Relaxed structures from a DFT study of a Ga dangling bond (backed by two As and one O) near the interface of Al2O3 on Ga-terminated GaAs(001)

They can include metastable forms and reference structures, such as a clean host or a free molecule. Learned potentials proposed many of the starting structures, and made any amorphous part.

A reaction's end (Al56As48FGa56H2O95, net moment 1 μB), relaxed in r2SCAN:
258
Lattice="11.3358 0 0 0 11.3358 0 -0.0466 0.1965 31.2178" pbc="T T T"
Ga 8.663 8.695 0.167
Ga 2.574 8.822 0.244
Ga 8.16 2.743 0.274
O 1.716 4.077 0.262
Ga 5.789 5.508 0.33
Ga 0.129 11.255 0.317
Ga 5.264 0.473 0.501
Ga 2.856 2.902 0.992
As 9.81 4.295 1.391
As 1.253 7.156 1.48
As 7.056 7.27 1.494
As 4.095 10.06 1.715
As 9.887 10.063 1.743
As 1.328 1.334 1.923
As 6.956 1.464 1.888
As 4.358 4.448 1.958
Ga 8.45 5.743 2.922
Ga 11.211 2.969 2.996
Ga 2.683 5.847 3.042
Ga 5.6 8.609 3.01
Ga 11.284 8.537 3.056
Ga 8.44 0.045 3.203
Ga 5.688 2.973 3.337
Ga 2.773 11.349 3.306
As 9.832 1.568 4.512
As 1.313 4.355 4.455
As 9.835 7.13 4.451
As 4.146 7.235 4.467
As 6.985 9.963 4.539
As 4.188 1.515 4.62
As 7.12 4.44 4.575
As 1.306 9.928 4.591
Ga 11.241 0.104 5.916
Ga 2.719 2.953 5.943
Ga 5.57 5.81 5.894
Ga 11.252 5.754 5.909
Ga 8.427 8.539 5.916
Ga 5.609 0.082 5.99
Ga 8.458 2.956 5.979
Ga 2.766 8.582 5.984
As 4.166 4.379 7.324
As 9.831 10.006 7.321
As 1.315 1.509 7.357
As 7.023 1.532 7.37
As 9.861 4.358 7.384
As 1.328 7.164 7.362
As 6.98 7.178 7.361
As 4.169 10.014 7.389
Ga 2.741 0.099 8.786
Ga 8.439 0.089 8.758
Ga 11.243 2.918 8.789
Ga 5.57 2.953 8.755
Ga 2.757 5.771 8.771
Ga 8.395 5.751 8.771
Ga 5.586 8.603 8.796
Ga 11.252 8.612 8.767
As 4.164 1.533 10.173
As 9.827 1.492 10.213
As 1.332 4.348 10.159
As 6.985 4.34 10.214
As 4.152 7.199 10.209
As 9.795 7.201 10.159
As 1.332 10.017 10.221
As 7.018 10.034 10.176
Ga 11.228 5.775 11.527
Ga 5.602 0.117 11.572
Ga 2.722 2.934 11.574
Ga 8.368 2.87 11.633
Ga 5.577 5.795 11.616
Ga 8.405 8.614 11.609
Ga 11.261 0.107 11.651
Ga 2.745 8.603 11.672
As 9.843 4.327 12.932
As 1.355 1.547 13.049
As 4.122 4.36 12.966
As 1.26 7.141 13.008
As 6.961 7.251 13.049
As 9.844 9.988 13.046
As 4.23 10.064 13.016
As 6.952 1.465 13.11
Ga 8.45 5.773 14.281
Ga 2.857 0.17 14.435
Ga 5.423 2.927 14.423
Ga 11.25 2.999 14.43
Ga 2.696 5.719 14.402
Ga 11.275 8.604 14.49
Ga 8.405 11.319 14.499
Ga 5.559 8.662 14.565
As 6.971 4.385 15.606
As 3.733 7.477 15.694
As 9.851 1.498 15.79
As 9.823 7.048 15.83
As 1.535 9.992 15.772
As 1.332 4.328 15.948
As 4.078 1.633 16.014
As 7.072 9.949 16.104
Ga 8.23 2.859 16.93
Ga 0.179 0.199 16.98
H 4.243 5.987 17.085
Ga 5.816 0.41 17.232
Ga 5.733 5.579 17.261
Ga 0.151 5.982 17.333
Ga 8.197 7.992 17.358
Ga 2.317 2.728 17.618
Ga 2.604 8.635 17.723
O 7.032 1.739 17.925
O 0.881 7.691 17.907
O 6.667 7.077 17.956
O 1.247 1.233 18.195
F 5.122 3.947 18.302
O 11.153 10.4 18.433
O 8.703 3.719 18.462
O 4.32 8.411 18.592
O 4.798 11.216 18.687
Al 11.076 8.697 18.822
O 11.232 5.098 18.932
O 9.405 7.995 18.878
O 2.673 3.888 19.02
O 2.324 9.983 19.224
Al 5.807 7.602 19.537
Al 7.562 2.41 19.56
Al 1.106 11.286 19.564
Al 10.033 3.864 19.681
Al 4.049 9.742 19.771
Al 4.369 4.003 19.955
Al 5.226 0.775 20.102
Al 1.367 4.75 20.11
O 4.912 6.033 20.073
O 6.933 0.731 20.339
O 9.184 2.268 20.279
O 6.545 3.706 20.298
O 1.895 6.595 20.269
O 0.323 3.175 20.367
O 7.34 6.88 20.422
O 6.101 9.297 20.412
O 4.344 2.214 20.637
Al 8.878 7.666 20.609
O -0.01 8.588 20.592
O 10.915 11.256 20.788
O 9.113 4.915 20.888
Al 7.312 5.171 20.882
O 1.862 0.884 20.995
Al 3.497 6.634 21
O 3.894 8.397 21.125
O 8.748 9.347 21.141
O 3.156 4.661 21.25
Al 7.349 10.488 21.209
O 4.292 10.997 21.178
Al 9.767 1.113 21.364
Al 0.608 7.073 21.412
Al 10.416 9.782 21.61
Al 0.915 2.215 21.668
O 0.364 5.292 21.68
Al 3.401 1.185 21.807
O 9.913 7.13 22.07
O 8.59 0.237 22.236
Al 5.034 9.264 22.238
Al 10.044 5.255 22.417
O 10.793 1.835 22.631
O 6.819 5.252 22.589
O 2.2 2.74 22.799
O 6.481 10.322 22.841
O 3.579 6.537 22.897
Al 3.027 4.476 23.007
O 1.078 7.688 23.02
O 6.049 7.875 23.042
O 6.701 2.101 23.279
O 9.047 3.849 23.333
Al 5.42 6.187 23.345
O 10.769 9.683 23.343
O 4.008 0.845 23.447
Al 7.249 3.793 23.522
O 4.671 4.364 23.619
O 3.727 9.395 23.582
Al 7.676 0.351 23.762
Al 10.675 7.619 23.838
Al 2.679 7.894 23.781
Al 9.866 2.448 24.014
O 10.671 5.824 24.048
Al 7.149 8.863 24.091
O 1.512 0.694 24.273
Al 5.351 1.613 24.277
O 2.075 4.432 24.547
Al 0.399 10.675 24.484
Al 3.096 10.89 24.45
Al 1.57 2.577 24.607
O 8.259 10.189 24.572
O 8.79 7.806 24.694
O 8.782 1.391 24.856
O 11.187 3.083 24.964
O 1.78 9.703 25.034
O 5.302 6.282 25.095
O 6.436 0.493 25.221
O 6.828 4.2 25.175
Al 5.017 4.446 25.414
Al 10.881 4.796 25.417
O 4.686 2.64 25.519
O 2.348 7.179 25.464
Al 9.497 9.384 25.508
O 11.04 8.172 25.581
O 6.122 8.954 25.629
O 10.62 10.783 25.833
O 4 11.387 25.936
Al 2.265 5.454 26.007
Al 1.358 8.461 26.231
O 9.402 5.123 26.346
Al 7.804 1.151 26.43
O 2.043 2.301 26.377
Al 5.862 7.333 26.354
Al 5.659 10.521 26.38
Al 8.971 7.098 26.507
Al 3.714 1.72 26.607
Al 7.613 4.565 26.725
O 3.767 4.857 26.661
O 0.65 5.225 26.741
O 7.349 6.503 26.828
O 7.935 2.779 27.058
O 8.886 8.913 27.103
O 4.618 7.229 27.597
Al 10.55 11.088 27.562
O 6.689 11.491 27.625
O 9.086 0.683 27.818
Al 0.875 2.3 27.772
O 6.064 4.524 27.816
O 2.098 9.008 27.765
O 4.839 9.834 27.858
O 0.714 0.554 28.026
O 10.686 3.161 27.997
O 9.957 6.915 28.001
Al 10.409 5.173 28.109
O 4.36 1.674 28.224
Al 4.523 5.531 28.272
Al 9.027 2.65 28.445
Al 3.755 8.533 28.404
O 11.017 9.7 28.521
O 8.645 4.513 28.769
Al 9.665 8.546 28.77
Al 4.843 11.311 28.781
Al 1.433 10.35 28.923
O 1.868 2.836 29.125
O 3.068 5.362 29.158
Al 7.701 11.454 29.229
Al 6.967 4.866 29.304
O 3.033 11.287 29.301
Al 3.144 1.717 29.539
O 0.114 5.35 29.587
O 5.708 6.052 29.738
O 8.428 9.838 29.719
Al 1.723 4.57 29.805
O 8.293 1.846 29.893
O 3.521 8.476 30.084
O 6.016 11.449 30.099
H 10.777 0.958 30.398
O 9.785 7.721 30.476
O 1.177 10.144 30.711
O 6.899 4.222 30.935
O 3.939 1.972 31.066
Ga 10.862 6.257 31.143

A reaction's end (Al56As48FGa56H2O95, net moment 1 μB), relaxed in r2SCAN:
258
Lattice="11.3358 0 0 0 11.3358 0 -0.0466 0.1965 31.2178" pbc="T T T"
Ga 8.668 8.698 0.168
Ga 2.588 8.828 0.244
Ga 8.166 2.753 0.283
O 1.708 4.073 0.268
Ga 5.794 5.518 0.332
Ga 0.139 11.259 0.31
Ga 5.274 0.481 0.506
Ga 2.861 2.906 0.991
As 9.818 4.306 1.388
As 1.263 7.165 1.478
As 7.062 7.279 1.492
As 4.103 10.069 1.716
As 9.892 10.073 1.735
As 1.331 1.338 1.918
As 6.961 1.475 1.893
As 4.361 4.456 1.952
Ga 8.456 5.754 2.913
Ga 11.218 2.978 2.984
Ga 2.689 5.854 3.034
Ga 11.29 8.549 3.045
Ga 5.608 8.619 3.003
Ga 8.447 0.055 3.196
Ga 2.777 0.021 3.299
Ga 5.691 2.986 3.331
As 1.318 4.364 4.444
As 9.84 7.143 4.437
As 9.839 1.58 4.5
As 4.154 7.242 4.455
As 6.991 9.974 4.528
As 4.19 1.526 4.607
As 7.125 4.454 4.564
As 1.31 9.937 4.58
Ga 11.245 0.116 5.9
Ga 2.723 2.963 5.927
Ga 5.579 5.822 5.884
Ga 11.255 5.766 5.89
Ga 8.433 8.552 5.899
Ga 5.61 0.093 5.969
Ga 8.463 2.969 5.961
Ga 2.772 8.588 5.963
As 1.319 1.52 7.339
As 7.022 1.545 7.344
As 4.171 4.388 7.305
As 1.332 7.174 7.338
As 6.991 7.194 7.346
As 9.834 10.019 7.303
As 9.865 4.374 7.364
As 4.171 10.022 7.363
Ga 8.434 0.104 8.726
Ga 5.575 2.963 8.733
Ga 2.758 5.778 8.741
Ga 11.261 8.624 8.739
Ga 2.741 0.101 8.755
Ga 11.246 2.934 8.764
Ga 8.409 5.771 8.753
Ga 5.59 8.619 8.771
As 4.164 1.529 10.137
As 1.337 4.36 10.134
As 9.823 7.213 10.142
As 7.019 10.051 10.149
As 9.818 1.512 10.173
As 6.988 4.363 10.18
As 4.151 7.209 10.171
As 1.33 10.028 10.199
Ga 5.604 0.133 11.549
Ga 2.72 2.923 11.528
Ga 11.258 5.793 11.523
Ga 11.237 0.121 11.605
Ga 8.382 2.91 11.593
Ga 5.57 5.808 11.579
Ga 2.749 8.605 11.632
Ga 8.416 8.63 11.565
As 4.121 4.34 12.908
As 9.852 4.357 12.914
As 1.311 1.569 13
As 1.298 7.155 13.014
As 6.976 7.261 12.985
As 9.824 10.019 13.013
As 4.224 10.064 12.977
As 6.946 1.529 13.055
Ga 2.808 0.168 14.333
Ga 8.412 5.767 14.257
Ga 5.451 2.984 14.41
Ga 11.25 3.039 14.421
Ga 2.716 5.663 14.373
Ga 11.247 8.611 14.439
Ga 8.379 11.404 14.424
Ga 5.592 8.668 14.489
As 6.892 4.515 15.663
As 4.101 7.124 15.694
As 1.5 10.003 15.706
As 9.83 1.538 15.765
As 9.777 7.1 15.777
As 3.97 1.661 15.888
As 1.304 4.379 15.971
As 7.094 10.017 16.012
Ga 0.158 0.216 16.948
Ga 8.25 2.996 16.866
Ga 5.512 0.213 17.054
Ga 2.668 8.336 17.211
Ga 5.65 6.049 17.28
Ga 0.05 6.061 17.317
Ga 8.365 8.22 17.392
Ga 2.287 2.76 17.631
H 6.019 2.539 17.838
O 0.95 7.68 17.845
O 6.779 1.893 17.878
O 6.717 7.541 17.986
O 1.221 1.264 18.161
F 4.788 3.37 18.283
O 10.978 10.55 18.401
O 8.598 3.693 18.486
O 3.891 8.463 18.536
O 4.59 11.154 18.558
O 9.628 8.153 18.798
O 11.099 5.129 18.906
Al 0.099 8.89 18.879
O 2.549 3.799 19.164
O 1.756 9.9 19.51
Al 7.445 2.385 19.623
Al 0.901 11.453 19.593
Al 9.903 3.845 19.704
Al 6.214 7.721 19.716
Al 3.435 9.504 19.855
Al 5.144 0.462 20.034
Al 4.372 3.632 19.989
Al 1.187 4.728 20.01
O 6.384 3.723 20.237
O 6.861 0.642 20.261
O 9.07 2.211 20.268
O 0.18 3.127 20.304
O 5.289 6.319 20.293
O 1.944 6.43 20.347
O 7.691 6.918 20.352
Al 9.211 7.744 20.542
O 6.158 9.301 20.54
O 4.356 1.954 20.64
O 11.223 8.46 20.651
Al 7.171 5.266 20.827
O 10.847 11.274 20.825
O 9.009 4.803 20.941
O 1.776 0.972 20.986
Al 3.636 6.516 20.976
O 4.093 10.803 21.119
O 3.745 8.324 21.18
O 8.802 9.355 21.196
O 3.598 4.628 21.265
Al 7.391 10.483 21.271
Al 9.725 1.146 21.401
Al 0.641 6.97 21.482
Al 0.878 2.323 21.676
O 0.321 5.184 21.667
Al 10.454 9.792 21.667
Al 3.337 1.06 21.789
O 9.958 7.056 22.128
Al 4.99 9.256 22.183
O 8.537 0.278 22.256
Al 9.973 5.207 22.436
O 10.764 1.892 22.636
O 6.827 5.274 22.578
O 2.205 2.804 22.764
O 3.596 6.454 22.922
O 6.437 10.346 22.863
Al 3.156 4.462 22.997
O 6.02 7.881 23.032
O 1.095 7.639 23.056
O 6.695 2.104 23.291
O 4.013 0.801 23.414
O 9.015 3.845 23.395
Al 5.445 6.18 23.358
O 10.816 9.716 23.374
Al 7.209 3.811 23.531
O 3.71 9.367 23.588
O 4.766 4.316 23.678
Al 7.659 0.366 23.795
Al 2.717 7.832 23.764
Al 10.68 7.548 23.873
Al 9.857 2.461 24.058
O 10.699 5.761 24.062
Al 7.107 8.889 24.069
O 1.533 0.721 24.247
Al 5.334 1.608 24.269
O 2.159 4.423 24.546
O 8.262 10.173 24.542
Al 0.421 10.71 24.518
Al 3.107 10.866 24.463
Al 1.602 2.604 24.602
O 8.83 7.789 24.702
O 8.785 1.382 24.887
O 11.211 3.074 24.982
O 5.323 6.282 25.11
O 1.787 9.754 25.103
O 6.437 0.499 25.235
O 6.857 4.205 25.206
O 4.697 2.623 25.536
Al 5.055 4.436 25.464
Al 10.901 4.777 25.452
O 2.381 7.183 25.469
Al 9.511 9.383 25.486
O 11.066 8.158 25.592
O 6.127 8.958 25.633
O 10.613 10.794 25.84
O 4.015 11.385 25.933
Al 2.3 5.451 26.004
Al 1.383 8.46 26.237
O 2.055 2.297 26.38
O 9.429 5.121 26.378
Al 5.882 7.337 26.365
Al 5.668 10.524 26.39
Al 7.804 1.162 26.454
Al 8.994 7.112 26.514
Al 3.72 1.71 26.618
Al 7.641 4.574 26.745
O 3.79 4.858 26.691
O 0.69 5.217 26.747
O 7.373 6.512 26.842
O 7.95 2.787 27.085
O 8.907 8.926 27.096
O 4.637 7.233 27.609
Al 10.552 11.088 27.569
O 6.697 11.494 27.637
O 9.093 0.688 27.841
Al 0.887 2.302 27.772
O 6.085 4.531 27.828
O 2.109 8.995 27.786
O 4.847 9.838 27.866
O 0.721 0.556 28.025
O 10.699 3.165 28.01
O 9.971 6.924 28.012
Al 10.415 5.18 28.129
O 4.371 1.67 28.232
Al 4.542 5.539 28.292
Al 3.769 8.534 28.416
Al 9.045 2.651 28.467
O 11.026 9.706 28.531
O 8.665 4.519 28.796
Al 9.675 8.555 28.772
Al 4.853 11.311 28.793
Al 1.44 10.351 28.923
O 1.88 2.84 29.126
O 3.103 5.358 29.201
Al 7.713 11.458 29.239
Al 6.986 4.875 29.317
O 3.04 11.288 29.307
Al 3.152 1.718 29.543
O 0.134 5.362 29.591
O 5.736 6.071 29.744
O 8.435 9.839 29.72
Al 1.738 4.573 29.811
O 8.304 1.85 29.912
O 3.553 8.478 30.099
O 6.027 11.451 30.109
H 10.793 0.962 30.389
O 9.794 7.728 30.482
O 1.188 10.144 30.713
O 6.9 4.227 30.945
O 3.947 1.976 31.07
Ga 10.874 6.267 31.145

A reaction's end (Al56As48FGa56H2O95, net moment 1 μB), relaxed in r2SCAN:
258
Lattice="11.3358 0 0 0 11.3358 0 -0.0466 0.1965 31.2178" pbc="T T T"
Ga 8.677 8.711 0.173
Ga 2.582 8.837 0.244
Ga 8.176 2.755 0.265
O 1.734 4.09 0.265
Ga 5.807 5.517 0.33
Ga 0.143 11.273 0.32
Ga 5.281 0.486 0.499
Ga 2.878 2.917 0.993
As 9.829 4.304 1.387
As 1.274 7.166 1.474
As 7.078 7.28 1.489
As 4.116 10.07 1.708
As 9.91 10.076 1.741
As 1.354 1.345 1.921
As 6.982 1.474 1.877
As 4.384 4.459 1.958
Ga 8.478 5.756 2.919
Ga 11.241 2.984 2.992
Ga 2.712 5.865 3.037
Ga 5.627 8.623 3.006
Ga 11.316 8.552 3.05
Ga 8.47 0.062 3.199
Ga 2.806 0.027 3.303
Ga 5.724 2.986 3.328
As 1.35 4.372 4.443
As 9.873 7.143 4.439
As 9.868 1.581 4.506
As 4.183 7.245 4.463
As 7.021 9.977 4.527
As 4.231 1.528 4.607
As 7.156 4.451 4.569
As 1.343 9.939 4.585
Ga 11.284 0.12 5.91
Ga 2.767 2.974 5.922
Ga 5.615 5.823 5.892
Ga 11.294 5.772 5.899
Ga 8.47 8.556 5.899
Ga 5.652 0.098 5.979
Ga 8.5 2.972 5.974
Ga 2.808 8.596 5.977
As 1.376 1.528 7.33
As 4.213 4.39 7.318
As 7.037 7.195 7.346
As 9.875 10.016 7.311
As 7.068 1.543 7.363
As 9.912 4.374 7.371
As 1.373 7.177 7.354
As 4.219 10.027 7.374
Ga 8.492 0.105 8.748
Ga 2.791 0.114 8.762
Ga 11.31 2.935 8.76
Ga 5.619 2.962 8.752
Ga 2.813 5.791 8.763
Ga 8.454 5.772 8.758
Ga 5.642 8.618 8.776
Ga 11.303 8.629 8.76
As 1.393 4.36 10.144
As 4.217 1.524 10.168
As 9.913 1.502 10.175
As 7.043 4.363 10.187
As 4.21 7.227 10.194
As 9.865 7.208 10.161
As 1.386 10.042 10.203
As 7.074 10.042 10.165
Ga -0.016 5.796 11.533
Ga -0.017 0.119 11.639
Ga 5.665 0.115 11.576
Ga 2.775 2.934 11.556
Ga 8.45 2.886 11.564
Ga 5.631 5.81 11.59
Ga 8.47 8.631 11.597
Ga 2.797 8.628 11.65
As 9.915 4.333 12.901
As 4.182 4.357 12.928
As 7.066 1.48 13.04
As 1.359 7.166 13.018
As 7.008 7.274 13.026
As 9.914 9.996 13.042
As 4.265 10.085 13.045
As 1.393 1.567 13.053
Ga 8.534 5.802 14.221
Ga 5.514 2.9 14.326
Ga 11.286 3.015 14.442
Ga 2.76 5.678 14.389
Ga 2.886 0.208 14.457
Ga 0.005 8.604 14.484
Ga 8.446 11.326 14.464
Ga 5.575 8.654 14.562
As 7.036 4.411 15.523
As 9.868 1.497 15.788
As 9.87 7.072 15.819
As 3.929 7.237 15.837
As 1.577 10.008 15.805
As 4.163 1.709 16.003
As 1.378 4.329 15.952
As 7.115 9.973 16.079
Ga 5.794 6.088 16.699
Ga 8.233 2.876 16.914
Ga 0.145 0.158 17.025
Ga 5.82 0.396 17.191
H 4.667 3.319 17.319
Ga 0.167 5.961 17.308
Ga 8.261 8.067 17.352
Ga 2.178 2.68 17.724
Ga 2.593 8.635 17.719
O 6.995 1.774 17.895
O 6.685 7.166 17.917
O 0.903 7.659 17.924
F 4.991 4.002 17.962
O 1.105 1.193 18.311
O 11.111 10.326 18.446
O 8.674 3.704 18.471
O 4.3 8.414 18.583
O 4.779 11.22 18.656
Al 11.08 8.635 18.848
O 11.212 5.077 18.916
O 9.416 7.933 18.904
O 2.668 3.906 19.081
O 2.302 9.969 19.249
Al 7.518 2.422 19.525
Al 5.762 7.594 19.499
Al 1.046 11.232 19.617
Al 9.995 3.874 19.691
Al 4.036 9.741 19.77
Al 4.327 4.026 20.041
O 4.845 6 20.03
Al 5.186 0.778 20.076
O 6.388 3.748 20.138
Al 1.317 4.758 20.122
O 6.893 0.749 20.321
O 9.109 2.303 20.327
O 1.865 6.584 20.299
O 0.285 3.172 20.386
O 7.265 6.884 20.395
O 6.062 9.307 20.395
O 4.3 2.211 20.64
Al 8.819 7.642 20.61
O -0.02 8.588 20.622
Al 7.217 5.171 20.821
O 10.855 11.246 20.789
O 9.029 4.933 20.868
O 1.815 0.854 21.044
Al 3.468 6.624 21.023
O 3.888 8.377 21.117
O 8.699 9.333 21.121
Al 7.307 10.49 21.192
O 4.265 11 21.162
O 3.141 4.674 21.316
Al 9.72 1.117 21.365
Al 0.579 7.072 21.434
Al 10.359 9.769 21.612
Al 0.88 2.208 21.688
O 0.287 5.299 21.663
Al 3.373 1.159 21.805
O 9.849 7.134 22.079
O 8.545 0.224 22.223
Al 5.018 9.241 22.24
Al 9.975 5.264 22.41
O 6.737 5.21 22.536
O 10.752 1.822 22.638
O 2.149 2.753 22.825
O 6.45 10.312 22.834
O 3.557 6.555 22.924
O 1.043 7.673 23.042
O 6.036 7.859 23.044
Al 2.99 4.471 23.057
O 6.662 2.107 23.262
O 9.008 3.851 23.313
O 10.73 9.674 23.344
O 3.978 0.848 23.447
Al 5.382 6.179 23.363
Al 7.214 3.792 23.514
O 3.704 9.397 23.575
O 4.631 4.366 23.662
Al 7.643 0.342 23.754
Al 10.632 7.615 23.847
Al 2.643 7.906 23.805
Al 9.83 2.457 24.012
O 10.629 5.819 24.04
Al 7.13 8.855 24.093
O 1.484 0.686 24.284
Al 5.322 1.617 24.276
Al 3.07 10.888 24.45
Al 0.371 10.666 24.476
Al 1.531 2.57 24.621
O 2.022 4.442 24.576
O 8.233 10.188 24.569
O 8.766 7.808 24.696
O 8.748 1.39 24.841
O 11.15 3.082 24.968
O 1.754 9.683 25.017
O 5.299 6.28 25.112
O 6.408 0.492 25.208
O 6.823 4.211 25.167
Al 5.014 4.445 25.447
Al 10.874 4.802 25.413
O 4.682 2.636 25.536
O 2.326 7.181 25.486
Al 9.47 9.388 25.512
O 11.01 8.164 25.591
O 6.104 8.954 25.627
O 10.601 10.78 25.83
O 3.975 11.384 25.933
Al 2.245 5.459 26.035
Al 1.328 8.461 26.243
O 9.394 5.133 26.341
Al 7.785 1.151 26.422
O 2.025 2.301 26.381
Al 5.858 7.338 26.364
Al 5.642 10.525 26.376
Al 8.967 7.101 26.515
Al 3.696 1.716 26.611
Al 7.613 4.571 26.722
O 3.748 4.857 26.671
O 0.626 5.233 26.754
O 7.344 6.508 26.837
O 7.925 2.781 27.044
O 8.869 8.915 27.107
O 4.61 7.235 27.598
Al 10.54 11.091 27.56
O 6.684 11.491 27.612
O 9.077 0.688 27.807
Al 0.865 2.302 27.784
O 6.047 4.527 27.798
O 2.087 9.018 27.763
O 4.826 9.841 27.855
O 0.704 0.557 28.026
O 10.677 3.163 27.998
O 9.949 6.92 28.008
Al 10.405 5.178 28.109
O 4.351 1.673 28.223
Al 4.507 5.541 28.277
Al 9.018 2.652 28.433
Al 3.743 8.54 28.4
O 11.01 9.701 28.514
O 8.629 4.515 28.747
Al 9.657 8.553 28.775
Al 4.829 11.312 28.787
Al 1.424 10.356 28.926
O 1.866 2.844 29.128
O 3.038 5.392 29.143
Al 7.697 11.458 29.222
Al 6.954 4.863 29.29
O 3.023 11.296 29.305
Al 3.142 1.724 29.545
O 0.103 5.348 29.592
O 5.692 6.042 29.733
O 8.43 9.847 29.718
Al 1.715 4.58 29.808
O 8.29 1.851 29.883
O 3.524 8.492 30.079
O 6.016 11.454 30.09
H 10.795 0.981 30.401
O 9.793 7.735 30.479
O 1.174 10.149 30.71
O 6.912 4.232 30.927
O 3.956 1.985 31.06
Ga 10.867 6.271 31.147
